Relaxed crystal structures

Cu2VO4 (I41/amd), no spin, relaxed in r2SCAN:
{"group": "I4_1/amd", "origin": 2, "cell": {"a": 5.592, "c": 10.076}, "sites": [["Cu", "8c", 0, 0, 0], ["V", "4b", 0, 0.25, 0.375], ["O", "16h", 0, 0.0074, 0.7223]]}

Co3V2O10 (R-3m), relaxed in r2SCAN:
{"group": "R-3m", "cell": {"a": 5.594, "c": 21.418}, "sites": [["Co", "9e", 0.5, 0, 0], ["V", "6c", 0, 0, 0.0787], ["O", "6c", 0, 0, 0.1522], ["O", "6c", 0, 0, 0.3745], ["O", "18h", 0.8267, 0.1733, 0.0493]]}

Co2VO6 (P42/mnm), relaxed in r2SCAN:
{"group": "P4_2/mnm", "cell": {"a": 4.365, "c": 8.417}, "sites": [["V", "2a", 0, 0, 0], ["Co", "4e", 0, 0, 0.3332], ["O", "4f", 0.3081, 0.3081, 0], ["O", "8j", 0.3011, 0.3011, 0.3371]]}

BiV2O6 (C2/m), relaxed in r2SCAN:
{"group": "C2/m", "cell": {"a": 11.028, "b": 8.608, "c": 5.06, "beta": 116.3}, "sites": [["Bi", "2a", 0, 0, 0], ["Bi", "2d", 0, 0.5, 0.5], ["V", "8j", 0.237, 0.1689, 0.7302], ["O", "4i", 0.1397, 0, 0.7651], ["O", "4i", 0.3514, 0, 0.7312], ["O", "8j", 0.141, 0.1879, 0.3295], ["O", "8j", 0.1464, 0.3127, 0.827]]}
